Relaxed point defects in Zn2GaSe3Br (Pm)

Each is one defect in a periodic cell, named by the atoms that it adds and removes. Nearby atoms may have rearranged, and its site needn't be the most stable one. Unless it was free, the lattice is the bulk crystal's, which may come from another functional.

One Br vacancy (Br7Ga8Se24Zn16, charge +1), relaxed in r2SCAN+rVV10:
55
Lattice="6.7266 -7.7839 6.4274 6.7266 7.7839 6.4274 -6.8513 -7.7839 6.4877" pbc="T T T"
Zn 2.283 -0.002 3.049
Se 5.524 -5.84 5.445
Se -1.325 -5.733 5.438
Se 5.524 -1.948 5.446
Se 5.525 1.943 5.445
Se 5.524 5.834 5.444
Se -1.259 -1.942 5.486
Se 2.147 -3.883 5.59
Se 2.13 -0.002 5.599
Zn 6.514 -0.003 6.448
Zn 6.542 -7.787 6.459
Ga -3.44 -5.853 6.546
Ga 3.393 -5.815 6.484
Zn -0.191 -3.859 6.499
Zn 6.54 -3.894 6.473
Ga 3.386 -1.936 6.499
Ga 3.387 1.932 6.499
Zn 6.54 3.888 6.473
Se 3.502 -9.815 8.854
Se -3.248 -9.696 8.899
Br 6.673 -7.786 8.878
Se -3.249 -5.875 8.898
Se 3.5 -5.756 8.853
Br -0.119 -4.008 8.91
Br 6.71 -3.905 8.887
Se 3.501 -1.945 8.863
Br 6.73 -0.002 8.879
Se 3.5 1.943 8.863
Br 6.71 3.9 8.888
Zn 9.088 0.001 9.446
Zn 9.052 -3.923 9.455
Zn 2.228 -0.001 9.478
Zn 9.053 3.919 9.454
Zn 2.193 -3.838 9.55
Zn 2.763 -7.786 9.747
Se 5.469 -5.846 11.914
Se 5.401 -2.054 11.864
Se 8.875 -3.904 12.018
Se 2.064 -0.002 12.045
Se 8.89 -0.002 12.021
Se 2.06 -11.677 12.084
Se 2.101 -7.785 12.097
Se 2.06 -3.894 12.083
Zn 6.448 -0.002 12.254
Zn 6.495 -7.787 12.934
Zn 6.537 -3.927 12.925
Ga 10.121 -1.971 12.912
Ga 3.352 -9.758 12.991
Ga 3.353 -5.812 12.991
Ga 3.287 -1.933 12.974
Se 3.478 -9.752 15.347
Se 3.481 -5.817 15.346
Br 6.608 -3.78 15.337
Br 6.612 -7.786 15.351
Zn 8.92 -3.947 15.977

One Br vacancy (Br7Ga8Se24Zn16, charge -1), relaxed in r2SCAN+rVV10:
55
Lattice="6.7266 -7.7839 6.4274 6.7266 7.7839 6.4274 -6.8513 -7.7839 6.4877" pbc="T T T"
Zn 2.284 -0.003 3.05
Se 5.578 -1.931 5.446
Se 5.58 1.928 5.449
Se 5.548 -5.833 5.454
Se -1.246 -1.955 5.461
Se 5.548 5.829 5.452
Se 2.16 -3.885 5.594
Se 2.182 -0.001 5.61
Se -1.155 -5.98 5.668
Zn 6.586 -7.786 6.429
Zn 6.603 -3.892 6.432
Zn 6.603 3.891 6.432
Ga 3.397 -5.873 6.484
Ga -3.342 -5.834 6.535
Zn -0.248 -3.908 6.482
Ga 3.441 -1.96 6.492
Zn 6.665 -0.004 6.47
Ga 3.441 1.958 6.492
Zn -0.236 -7.784 7.255
Se 3.327 -9.587 8.843
Zn 1.522 -7.784 8.849
Se 3.329 -5.982 8.841
Se -3.277 -9.717 8.911
Br 6.679 -7.786 8.862
Se -3.278 -5.856 8.911
Br 6.695 -3.931 8.865
Br -0.084 -3.845 8.918
Se 3.549 -1.959 8.866
Br -0.055 -0.005 8.885
Br 6.729 -0.003 8.884
Se 3.549 1.958 8.865
Br 6.696 3.924 8.865
Zn 2.279 -3.924 9.448
Zn 9.04 -3.894 9.478
Zn 2.289 0 9.5
Zn 9.087 -0.001 9.488
Zn 9.042 3.888 9.476
Se 5.481 -5.832 11.89
Se 2.125 -11.691 12.029
Se 2.085 -7.787 11.954
Se 2.126 -3.88 12.029
Se 8.887 -3.9 12.023
Se 8.893 -0.002 11.968
Se 5.571 -1.805 12.095
Se 2.12 -0.001 12.055
Ga 3.318 -9.692 12.909
Zn 6.514 -7.785 12.882
Ga 3.317 -5.881 12.909
Zn 6.477 -3.877 12.909
Ga 10.125 -1.912 12.913
Ga 3.383 -1.952 12.963
Se 3.455 -9.746 15.277
Se 3.457 -5.827 15.276
Br 6.642 -3.946 15.344
Zn 9.005 -3.861 15.874

One Se vacancy (Br8Ga8Se23Zn16, charge +2), relaxed in r2SCAN+rVV10:
55
Lattice="6.7266 -7.7839 6.4274 6.7266 7.7839 6.4274 -6.8513 -7.7839 6.4877" pbc="T T T"
Zn 2.262 0.026 2.902
Se 5.503 -5.837 5.38
Se 5.502 -1.916 5.372
Se 5.501 5.811 5.371
Se -1.244 -5.837 5.457
Se -1.239 -1.984 5.451
Se 2.103 -0.043 5.521
Se 2.154 -3.885 5.623
Zn 6.552 -3.92 6.369
Zn -0.221 -7.767 6.512
Ga -3.354 -5.836 6.536
Ga 3.411 -5.835 6.517
Zn -0.22 -3.908 6.513
Ga 3.402 -1.95 6.534
Zn 6.912 -0.597 6.675
Ga 2.659 1.948 6.665
Zn 6.911 4.489 6.673
Br 6.651 -7.801 8.802
Br 6.653 -3.868 8.801
Se 3.523 1.948 8.788
Se -3.301 -9.72 8.886
Se 3.549 -9.73 8.882
Br -0.114 -7.781 8.933
Se -3.253 -5.836 8.914
Se 3.524 -5.836 8.879
Br -0.114 -3.895 8.934
Se 3.55 -1.942 8.882
Br -0.067 0.002 8.888
Br 6.695 0.094 8.89
Br 6.696 3.806 8.892
Zn 8.99 -3.914 9.327
Zn 2.229 -7.782 9.442
Zn 2.229 -3.889 9.439
Zn 2.259 -0.031 9.537
Zn 9.069 0.015 9.523
Zn 9.071 3.885 9.521
Se 5.458 -5.838 11.904
Se 8.832 -3.845 11.948
Se 5.486 -1.907 11.879
Se 2.126 -7.784 12.045
Se 2.127 -3.889 12.043
Se 2.101 -11.686 12.056
Se 2.101 0.013 12.057
Se 8.881 -0.002 12.051
Zn 13.278 0.03 12.797
Ga 3.378 -9.742 12.942
Zn 6.436 -7.818 12.9
Zn 6.438 -3.858 12.898
Ga 3.378 -1.93 12.945
Ga 3.354 -5.835 13.015
Ga 10.127 -1.936 12.962
Se 3.423 -9.732 15.312
Br 6.659 -3.899 15.314
Se 3.487 -5.835 15.362
Zn 8.984 -3.857 15.963

One Se vacancy (Br8Ga8Se23Zn16, charge -2), loosely relaxed in r2SCAN+rVV10:
55
Lattice="6.7266 -7.7839 6.4274 6.7266 7.7839 6.4274 -6.8513 -7.7839 6.4877" pbc="T T T"
Zn 2.33 0.664 3.039
Se 5.539 -5.836 5.427
Se 5.514 -1.929 5.443
Se 5.498 1.947 5.443
Se 5.533 5.833 5.437
Se -1.239 -5.833 5.516
Se -1.261 -1.943 5.512
Se 2.18 -3.874 5.596
Se 2.156 -0.012 5.622
Zn -0.206 -3.915 6.449
Zn 6.605 -3.864 6.396
Zn 6.572 0.007 6.424
Zn 6.569 3.891 6.425
Zn -0.21 -7.753 6.451
Ga 3.413 -5.838 6.473
Ga 3.397 -1.922 6.537
Ga 3.347 1.951 6.513
Ga -3.366 -5.759 6.964
Br 6.68 -7.802 8.817
Se 3.483 -5.835 8.85
Br 6.722 -3.922 8.797
Se 3.51 -9.722 8.879
Se -3.432 -9.427 8.9
Br -0.103 -7.776 8.906
Br -0.098 -3.895 8.904
Se 3.517 -1.949 8.908
Br 6.727 0.005 8.851
Se 3.483 1.951 8.874
Br 6.731 3.877 8.853
Zn 9.106 -4.689 9.34
Zn 2.239 -7.787 9.517
Zn 2.239 -3.885 9.527
Zn 9.089 -0.164 9.455
Zn 2.23 -0.008 9.548
Zn 9.09 4.031 9.463
Se 5.481 -5.838 11.901
Se 5.465 -1.94 11.937
Se 2.062 -11.63 11.958
Se 8.898 -3.893 11.986
Se 2.092 0.022 12.027
Se 8.9 -0.012 12.013
Se 2.112 -7.772 12.077
Se 2.114 -3.88 12.085
Zn 13.335 -0.015 12.84
Zn 6.532 -7.782 12.9
Zn 6.557 -3.889 12.87
Ga 10.123 -1.974 12.932
Ga 3.298 -9.801 12.954
Ga 3.356 -5.83 12.971
Ga 3.307 -1.855 12.968
Se 3.286 -10.058 15.305
Br 6.609 -7.799 15.326
Se 3.391 -5.848 15.341
Br 6.597 -3.879 15.296
Zn 8.945 -3.869 15.927

One Zn vacancy (Br8Ga8Se24Zn15, charge -2), relaxed in r2SCAN+rVV10:
55
Lattice="6.7266 -7.7839 6.4274 6.7266 7.7839 6.4274 -6.8513 -7.7839 6.4877" pbc="T T T"
Zn 2.189 0 2.953
Se 5.553 5.913 5.448
Se 5.554 -5.918 5.452
Se -1.259 -5.84 5.486
Se -1.28 -1.945 5.478
Se 5.527 -1.946 5.474
Se 5.527 1.942 5.474
Se 2.138 -3.879 5.597
Se 2.16 -0.001 5.586
Zn 6.489 -3.986 6.41
Zn 6.491 3.983 6.407
Ga -3.429 -5.907 6.495
Ga 3.497 -5.834 6.464
Zn -0.226 -3.884 6.463
Ga 3.38 -1.936 6.503
Zn 6.558 -0.002 6.454
Ga 3.38 1.936 6.503
Se -3.273 -9.7 8.87
Se 3.494 -9.749 8.853
Br -0.086 -7.785 8.895
Br 6.662 -7.785 8.908
Se -3.273 -5.868 8.869
Se 3.494 -5.82 8.853
Br -0.109 -3.885 8.892
Br 6.714 -3.851 8.857
Se 3.496 -1.949 8.868
Br -0.06 -0.001 8.874
Br 6.725 -0.001 8.88
Se 3.496 1.948 8.869
Br 6.713 3.848 8.855
Zn 2.268 -7.785 9.476
Zn 2.23 -3.897 9.518
Zn 9.048 -3.932 9.47
Zn 9.071 0 9.517
Zn 9.047 3.931 9.469
Zn 2.273 -0.001 9.631
Se 5.445 -5.84 11.906
Se 5.468 -1.946 11.914
Se 2.079 -7.785 12.05
Se 8.864 -3.906 12.026
Se 8.89 -0.001 12.04
Se 2.069 -11.685 12.061
Se 2.07 -3.884 12.061
Se 1.985 -0.001 12.098
Zn 6.523 -7.785 12.88
Zn 6.5 -3.901 12.891
Ga 10.224 -1.951 12.892
Ga 3.297 -1.876 12.924
Zn 6.528 0 12.884
Ga 3.318 -9.746 12.968
Ga 3.317 -5.822 12.969
Se 3.458 -9.743 15.332
Se 3.458 -5.825 15.332
Br 6.618 -3.899 15.32
Zn 8.957 -3.888 15.946

One Ga vacancy (Br8Ga7Se24Zn16, charge -3), relaxed in r2SCAN+rVV10:
55
Lattice="6.7266 -7.7839 6.4274 6.7266 7.7839 6.4274 -6.8513 -7.7839 6.4877" pbc="T T T"
Br -0.052 -0.053 2.422
Zn 2.336 0.138 2.954
Se -1.166 -5.839 5.358
Se 5.566 -5.838 5.476
Se -1.268 -1.952 5.523
Se 5.533 -1.93 5.453
Se 5.496 1.947 5.464
Se 5.532 5.821 5.453
Se 2.165 -3.871 5.62
Se 2.13 -0.013 5.596
Zn 6.576 0.018 6.427
Zn 6.578 3.875 6.426
Zn -0.323 -7.666 6.461
Ga 3.421 -5.836 6.472
Zn -0.325 -4.009 6.46
Ga 3.403 -1.93 6.503
Ga 3.344 1.946 6.511
Se -3.262 -5.84 8.791
Br 6.675 -3.839 8.849
Br 6.683 0.02 8.846
Br 6.682 3.87 8.845
Se -3.351 -9.727 8.878
Se 3.503 -9.743 8.868
Br -0.089 -7.794 8.911
Se 3.501 -5.837 8.851
Br -0.089 -3.882 8.911
Se 3.501 -1.931 8.87
Se 3.441 1.947 8.867
Zn 9.064 -4.032 9.378
Zn 2.242 -7.792 9.487
Zn 2.24 -3.883 9.49
Zn 9.017 -0.01 9.5
Zn 9.015 3.902 9.501
Zn 2.23 -11.653 9.656
Zn 2.234 -0.018 9.661
Se 5.486 -5.836 11.949
Se 2.099 -7.766 12.042
Se 2.101 -3.911 12.044
Se 8.858 -3.88 12.022
Se 5.456 -1.939 11.952
Se 8.894 -0.018 12.046
Se 2.141 -11.725 12.088
Se 2.142 0.054 12.092
Zn -0.156 -11.641 12.879
Ga 3.273 -9.809 12.926
Zn 6.511 -7.815 12.929
Zn 6.513 -3.858 12.927
Ga 10.127 -1.96 12.929
Ga 3.272 -1.864 12.928
Ga 3.332 -5.838 12.962
Se 3.376 -9.734 15.304
Br 6.621 -7.791 15.345
Se 3.422 -5.837 15.33
Br 6.619 -3.886 15.344
Zn 6.57 -7.819 19.306

One interstitial Br atom (Br9Ga8Se24Zn16, charge +1), relaxed in r2SCAN+rVV10:
57
Lattice="6.7266 -7.7839 6.4274 6.7266 7.7839 6.4274 -6.8513 -7.7839 6.4877" pbc="T T T"
Zn 2.263 0.025 2.906
Se -1.305 -5.775 5.357
Se 5.533 -5.786 5.372
Se -1.262 -1.927 5.407
Se 5.544 1.969 5.398
Se 5.535 5.866 5.374
Se 2.116 -3.901 5.513
Se 2.132 0.034 5.503
Zn -0.257 -3.881 6.422
Se 5.495 -1.932 6.431
Zn 6.562 3.944 6.39
Ga -3.386 -5.816 6.488
Ga 3.412 -5.807 6.472
Ga 3.412 1.955 6.476
Zn 6.701 -4.14 6.613
Ga 3.047 -1.935 6.569
Zn 6.745 0.349 6.648
Br 0.07 -7.454 8.566
Se -3.369 -9.726 8.769
Br 6.649 -7.776 8.797
Se -3.219 -5.865 8.849
Se 3.595 -5.775 8.825
Br -0.12 -3.836 8.841
Se 3.547 1.944 8.828
Br 6.649 3.931 8.81
Se 3.507 -9.722 8.855
Se 3.393 -1.942 8.898
Br 6.799 -4.002 9
Br 6.825 0.173 9.027
Zn 8.984 3.883 9.343
Zn 2.323 -7.728 9.454
Zn 2.19 -3.948 9.499
Zn 9.165 -3.895 9.475
Zn 9.205 0.034 9.466
Zn 2.198 0.079 9.489
Br -0.732 -9.275 10.723
Se 5.474 -5.837 11.802
Se 5.444 -1.96 11.789
Se 2.071 -11.65 12.021
Se 2.12 -7.728 12.036
Se 2.08 -3.903 12.012
Se 8.941 -3.871 11.993
Se 2.067 0.044 12.005
Se 8.956 0.014 11.967
Zn 6.521 0.021 12.602
Zn 6.479 -7.761 12.845
Zn 6.541 -3.891 12.751
Ga 3.311 -1.927 12.845
Zn 13.279 0.022 12.802
Ga 3.347 -9.707 12.911
Ga 3.393 -5.806 12.923
Ga 10.164 -1.927 12.916
Br 6.679 -4.07 15.148
Se 3.506 -9.725 15.265
Br 6.614 -7.8 15.265
Se 3.525 -5.771 15.283
Zn 8.963 -3.895 15.866

One interstitial Br atom (Br9Ga8Se24Zn16, charge -1), relaxed in r2SCAN+rVV10:
57
Lattice="6.7266 -7.7839 6.4274 6.7266 7.7839 6.4274 -6.8513 -7.7839 6.4877" pbc="T T T"
Br 0.095 -0.841 2.083
Zn 2.265 0.134 2.967
Se 5.452 5.778 5.348
Se -1.173 -5.835 5.436
Se 5.454 -1.885 5.35
Se 5.527 -5.837 5.501
Se -1.26 -1.94 5.526
Se 5.501 1.948 5.451
Se 2.153 -0.057 5.649
Se 2.161 -3.888 5.671
Zn 6.578 -3.828 6.286
Zn -0.215 -7.778 6.516
Ga -3.318 -5.835 6.469
Zn -0.214 -3.892 6.516
Zn 6.504 -0.018 6.475
Ga 3.351 1.949 6.477
Zn 6.505 3.914 6.471
Ga 3.4 -5.836 6.579
Ga 3.41 -1.938 6.568
Br 6.815 -3.055 8.514
Se -3.025 -5.835 8.783
Se 3.48 1.948 8.843
Se -3.267 -9.704 8.938
Se 3.546 -9.717 8.93
Br -0.024 -7.789 8.937
Se 3.621 -5.837 8.94
Br -0.025 -3.887 8.937
Se 3.544 -1.956 8.931
Br 6.68 0.233 8.895
Br 6.68 3.66 8.892
Zn 8.989 -4.024 9.394
Zn 8.998 -0.057 9.536
Zn 2.259 -0.015 9.489
Zn 8.996 3.952 9.536
Zn 2.308 -7.759 9.581
Zn 2.307 -3.915 9.581
Br 7.333 -5.838 9.911
Se 2.137 -11.68 12.011
Se 5.468 -1.949 11.955
Se 2.135 0.009 12.012
Se 2.038 -7.788 12.13
Se 5.267 -5.836 12.134
Se 2.04 -3.882 12.13
Se 8.878 -3.831 12.075
Se 8.887 0 12.099
Zn 13.303 -0.063 12.713
Zn 6.499 -7.765 12.938
Zn 6.498 -3.908 12.939
Ga 3.323 -9.723 13.009
Ga 10.136 -1.95 12.995
Ga 3.323 -1.944 13.01
Ga 3.183 -5.835 13.178
Se 3.459 -9.754 15.364
Br 6.636 -7.782 15.37
Br 6.636 -3.896 15.372
Se 3.387 -5.836 15.512
Zn 8.986 -3.872 15.917

One interstitial Se atom (Br8Ga8Se25Zn16, charge -2), relaxed in r2SCAN+rVV10:
57
Lattice="6.7266 -7.7839 6.4274 6.7266 7.7839 6.4274 -6.8513 -7.7839 6.4877" pbc="T T T"
Br -0.076 -0.177 2.184
Zn 2.295 0.191 2.905
Se -1.092 -5.834 5.255
Se 5.489 -5.836 5.374
Se 5.482 -1.949 5.425
Se 5.407 1.949 5.388
Se 5.481 5.846 5.426
Se -1.285 -1.961 5.583
Se 2.177 -3.957 5.686
Se 2.167 -0.477 5.866
Ga 3.071 1.948 6.132
Ga -3.274 -5.838 6.207
Zn 6.436 0.026 6.426
Zn 6.437 3.872 6.426
Zn -0.219 -7.735 6.486
Zn -0.215 -3.936 6.487
Ga 3.42 -5.836 6.556
Ga 3.494 -2.151 6.739
Se -3.025 -5.838 8.482
Br 6.647 -3.72 8.608
Se 3.32 1.949 8.575
Se -3.384 -9.664 8.931
Br -0.04 -7.771 8.915
Se 3.588 -5.837 8.933
Br -0.042 -3.902 8.916
Br 6.644 0.021 8.859
Br 6.644 3.868 8.858
Se 3.61 -9.641 9.084
Se 3.609 -2.031 9.087
Zn 9.02 -4.081 9.334
Zn 2.251 -0.053 9.34
Zn 2.275 -7.733 9.621
Zn 2.274 -3.94 9.619
Zn 8.969 -0.052 9.556
Zn 8.97 3.942 9.554
Se 8.187 -5.837 10.736
Se 2.133 -11.674 11.907
Se 2.129 -0.002 11.904
Se 5.44 -1.928 12.009
Se 2.02 -7.771 12.145
Se 5.425 -5.838 12.122
Se 2.018 -3.896 12.142
Se 8.899 0.071 12.115
Se 8.885 -3.411 12.301
Zn -0.23 -11.685 12.724
Ga 3.281 -9.751 12.989
Zn 6.571 -7.843 12.999
Zn 6.563 -3.83 13.002
Ga 3.281 -1.919 12.991
Ga 3.276 -5.833 13.088
Ga 10.217 -1.736 13.165
Se 3.341 -9.797 15.357
Br 6.571 -7.848 15.431
Se 3.33 -5.839 15.445
Br 6.572 -3.825 15.434
Zn 8.979 -3.834 15.769
Zn 6.495 -7.769 19.154

One interstitial Zn atom (Br8Ga8Se24Zn17, charge +2), relaxed in r2SCAN+rVV10:
57
Lattice="6.7266 -7.7839 6.4274 6.7266 7.7839 6.4274 -6.8513 -7.7839 6.4877" pbc="T T T"
Br 0.005 -0.044 2.448
Zn 2.446 -0.008 3.143
Se 5.569 -1.92 5.438
Se 5.566 1.949 5.446
Se 5.565 5.811 5.44
Se -1.231 -5.839 5.466
Se 5.576 -5.833 5.467
Se -1.228 -1.961 5.474
Se 2.182 -3.885 5.593
Se 2.199 0.001 5.641
Zn 6.628 -3.859 6.339
Ga 3.412 -5.837 6.403
Zn -0.194 -7.758 6.484
Ga -3.344 -5.832 6.546
Zn -0.195 -3.916 6.481
Ga 3.452 -1.962 6.51
Zn 6.577 0.021 6.483
Ga 3.465 1.948 6.549
Zn 6.579 3.875 6.485
Zn -0.121 -0.141 6.552
Se 3.305 -5.835 8.827
Se -3.239 -9.749 8.917
Se 3.578 -9.733 8.881
Br -0.104 -7.778 8.908
Se -3.239 -5.84 8.915
Br -0.108 -3.897 8.906
Br 6.734 -3.84 8.881
Se 3.576 -1.942 8.877
Br -0.046 -0.009 8.945
Br 6.719 -0.013 8.896
Se 3.584 1.945 8.903
Br 6.719 3.909 8.897
Zn 2.184 -3.745 9.548
Zn 2.302 0.013 9.514
Zn 9.057 0.02 9.457
Zn 9.058 3.874 9.457
Zn 2.19 -7.927 9.551
Zn 9.184 -3.883 9.571
Zn 5.54 -5.832 9.708
Se 5.498 -1.928 11.901
Se 8.909 -0.006 12.019
Se 2.142 -11.67 12.072
Se 2.108 -7.8 12.065
Se 5.554 -5.833 12.122
Se 2.108 -3.878 12.065
Se 8.929 -3.889 12.065
Se 2.146 0.001 12.076
Ga 10.176 -1.927 12.942
Ga 3.38 -9.733 12.987
Ga 3.261 -5.838 12.969
Zn 6.608 -3.745 12.981
Ga 3.379 -1.942 12.986
Se 3.491 -9.707 15.346
Se 3.505 -5.837 15.311
Br 6.679 -3.881 15.374
Zn 9.028 -3.905 15.939
Zn 6.502 -7.812 19.241

One interstitial Ga atom (Br8Ga9Se24Zn16, charge +3), loosely relaxed in r2SCAN+rVV10:
57
Lattice="6.7266 -7.7839 6.4274 6.7266 7.7839 6.4274 -6.8513 -7.7839 6.4877" pbc="T T T"
Zn 2.53 -0.004 3.195
Se 5.578 -5.836 5.44
Se 5.56 -1.909 5.431
Se 5.567 1.947 5.448
Se 5.561 5.803 5.43
Se -1.237 -5.837 5.454
Se -1.239 -1.967 5.465
Se 2.177 -3.889 5.599
Se 2.208 0.005 5.654
Ga 3.419 -5.836 6.367
Zn -0.206 -7.753 6.478
Ga -3.346 -5.837 6.536
Zn -0.205 -3.922 6.477
Ga 3.451 -1.969 6.515
Zn 6.572 0.022 6.49
Zn 6.572 3.873 6.49
Zn -0.094 -0.2 6.558
Ga 3.482 1.95 6.576
Se 3.303 -5.835 8.84
Se -3.24 -9.758 8.922
Se 3.593 -9.744 8.878
Br -0.094 -7.754 8.903
Br 6.697 -7.767 8.899
Se -3.23 -5.834 8.908
Br -0.096 -3.921 8.903
Br 6.697 -3.907 8.898
Se 3.595 -1.931 8.879
Br -0.046 0.003 8.935
Br 6.721 -0.04 8.898
Se 3.602 1.948 8.924
Br 6.722 3.934 8.899
Zn 2.306 0.022 9.512
Zn 9.055 0.029 9.46
Zn 9.054 3.865 9.46
Zn 2.173 -7.99 9.567
Zn 9.246 -3.883 9.62
Zn 2.171 -3.681 9.568
Ga 5.502 -5.839 9.723
Se 5.489 -1.924 11.89
Se 8.903 0 12.027
Se 2.145 -11.673 12.071
Se 2.1 -7.81 12.065
Se 5.545 -5.838 12.106
Se 2.1 -3.86 12.066
Se 8.933 -3.892 12.08
Se 2.139 0.001 12.074
Zn -0.222 -11.638 12.749
Ga 10.179 -1.92 12.941
Ga 3.377 -9.739 12.996
Ga 3.2 -5.835 12.961
Zn 6.631 -3.693 12.984
Ga 3.378 -1.931 12.993
Se 3.512 -5.837 15.289
Se 3.487 -9.699 15.352
Br 6.676 -3.893 15.361
Zn 9.028 -3.911 15.936
Zn 6.5 -7.818 19.183

One interstitial Ga atom (Br8Ga9Se24Zn16, charge +1), relaxed in r2SCAN+rVV10:
57
Lattice="6.7266 -7.7839 6.4274 6.7266 7.7839 6.4274 -6.8513 -7.7839 6.4877" pbc="T T T"
Br 0.022 -0.318 2.328
Zn 2.437 -0.09 3.065
Se 5.503 -1.91 5.415
Se 5.532 1.945 5.427
Se 5.504 5.805 5.408
Se -1.244 -5.835 5.455
Se 5.526 -5.836 5.454
Se -1.244 -1.939 5.481
Se 2.143 -3.903 5.626
Se 2.156 -0.03 5.612
Zn 6.592 -3.859 6.3
Zn -0.233 -7.77 6.496
Ga -3.368 -5.836 6.498
Ga 3.398 -5.837 6.527
Zn -0.233 -3.9 6.495
Ga 3.406 -1.979 6.532
Zn 6.536 0.006 6.47
Ga 3.411 1.951 6.487
Zn 6.533 3.891 6.463
Br 6.748 -3.574 8.758
Se 3.54 1.946 8.847
Se -3.202 -9.8 8.892
Se 3.524 -9.702 8.895
Br -0.108 -7.763 8.915
Se -3.302 -5.837 8.871
Se 3.555 -5.834 8.896
Br -0.108 -3.911 8.915
Se 3.525 -1.97 8.891
Br 6.682 0.04 8.89
Br 6.683 3.853 8.884
Br -0.064 0.009 8.962
Zn 2.231 -7.766 9.497
Zn 2.23 -3.904 9.498
Zn 9.162 -3.799 9.492
Zn 2.29 0 9.494
Zn 9.01 0.001 9.511
Zn 9.01 3.891 9.51
Ga 7.192 -5.838 10.234
Se 5.486 -1.95 11.907
Se 2.126 -11.666 12.042
Se 8.88 -3.854 12.04
Se 2.126 -0.008 12.045
Se 2.046 -7.797 12.055
Se 5.38 -5.838 12.13
Se 2.044 -3.874 12.055
Se 8.87 0.011 12.054
Zn 13.316 -0.031 12.725
Ga 3.346 -9.705 12.957
Zn 6.512 -7.84 12.993
Ga 3.147 -5.835 13.039
Zn 6.511 -3.834 12.993
Ga 3.349 -1.968 12.956
Ga 10.136 -1.91 12.962
Se 3.526 -9.658 15.32
Se 3.423 -5.838 15.374
Br 6.664 -3.898 15.39
Zn 9.017 -3.891 15.919

Br in place of one Se atom (Br9Ga8Se23Zn16, charge +1), relaxed in r2SCAN+rVV10:
56
Lattice="6.7266 -7.7839 6.4274 6.7266 7.7839 6.4274 -6.8513 -7.7839 6.4877" pbc="T T T"
Zn 2.287 0.006 2.98
Se 5.526 -5.838 5.413
Se 5.523 -1.938 5.412
Se 5.523 5.834 5.408
Se -1.247 -5.836 5.472
Se -1.248 -1.954 5.463
Se 2.148 -3.89 5.606
Se 2.141 -0.012 5.569
Br 5.515 1.947 5.591
Zn 6.563 -7.769 6.421
Zn 6.563 -3.906 6.421
Zn -0.227 -7.781 6.494
Ga -3.369 -5.837 6.534
Ga 3.411 -5.835 6.501
Zn -0.228 -3.891 6.494
Ga 3.402 -1.954 6.511
Zn 6.706 -0.206 6.522
Zn 6.702 4.096 6.516
Ga 3.154 1.949 6.564
Br 6.676 -7.794 8.846
Br 6.675 -3.873 8.846
Se -3.286 -9.73 8.889
Se 3.525 -9.731 8.867
Br -0.108 -7.781 8.919
Se -3.271 -5.836 8.905
Se 3.518 -5.836 8.863
Br -0.109 -3.899 8.92
Se 3.527 -1.942 8.867
Br 6.687 0.036 8.888
Se 3.51 1.946 8.871
Br 6.686 3.865 8.885
Zn 9.013 -3.895 9.406
Zn 2.236 -7.78 9.46
Zn 2.236 -3.891 9.459
Zn 2.235 -0.018 9.519
Zn 9.043 0.007 9.485
Zn 9.039 3.891 9.483
Se 5.469 -5.837 11.896
Se 5.477 -1.936 11.892
Se 2.111 -7.781 12.037
Se 2.109 -3.894 12.038
Se 8.867 -3.876 11.995
Se 8.877 0.001 12.033
Se 2.095 -11.679 12.061
Se 2.095 0.007 12.06
Zn 6.476 -7.789 12.907
Zn 6.476 -3.884 12.906
Ga 10.13 -1.935 12.938
Ga 3.357 -9.738 12.953
Ga 3.352 -5.837 12.973
Ga 3.355 -1.934 12.952
Se 3.44 -9.726 15.317
Br 6.635 -7.777 15.325
Se 3.458 -5.834 15.332
Br 6.637 -3.902 15.324
Zn 8.963 -3.872 15.946

Se in place of one Br atom (Br7Ga8Se25Zn16, charge -1), relaxed in r2SCAN+rVV10:
56
Lattice="6.7266 -7.7839 6.4274 6.7266 7.7839 6.4274 -6.8513 -7.7839 6.4877" pbc="T T T"
Br 0.004 -0.003 2.439
Zn 2.353 -0.004 3.028
Se 5.542 -5.849 5.444
Se 5.526 -1.958 5.437
Se 5.528 1.951 5.438
Se 5.543 5.842 5.439
Se -1.234 -5.874 5.472
Se -1.248 -1.959 5.485
Se 2.159 -3.902 5.59
Se 2.171 -0.003 5.593
Zn 6.589 -7.788 6.438
Zn 6.576 -3.894 6.428
Zn 6.61 -0.004 6.392
Zn 6.575 3.889 6.429
Ga 3.4 -5.863 6.495
Ga -3.356 -5.826 6.517
Zn -0.226 -3.927 6.472
Ga 3.409 -1.96 6.51
Ga 3.41 1.956 6.509
Zn -0.257 -7.785 6.747
Br 6.695 -0.004 8.829
Se -3.272 -9.76 8.887
Se 3.528 -9.698 8.851
Se 3.528 -5.881 8.851
Se -3.272 -5.816 8.887
Br 6.675 -3.888 8.858
Br -0.08 -3.844 8.894
Se 3.503 -1.954 8.874
Se 3.504 1.944 8.873
Br 6.675 3.877 8.859
Se -0.229 -7.794 9.053
Zn 2.042 -7.79 9.331
Zn 2.262 -3.943 9.476
Zn 9.012 -3.895 9.459
Zn 2.237 -0.004 9.505
Zn 9.024 -0.004 9.496
Zn 9.012 3.888 9.459
Se 5.478 -5.833 11.913
Se 5.492 -1.915 11.901
Se 2.106 -11.665 12.044
Se 2.122 -7.787 12.028
Se 2.105 -3.908 12.043
Se 8.884 -3.886 12.017
Se 8.855 -0.005 12.025
Se 2.108 -0.003 12.057
Zn 6.518 -7.787 12.885
Zn 6.499 -3.864 12.898
Ga 3.37 -1.963 12.944
Ga 10.13 -1.927 12.923
Ga 3.338 -9.708 12.963
Ga 3.337 -5.865 12.962
Se 3.439 -9.733 15.33
Br 6.63 -7.791 15.314
Se 3.438 -5.843 15.328
Br 6.647 -3.953 15.32
Zn 8.988 -3.851 15.903
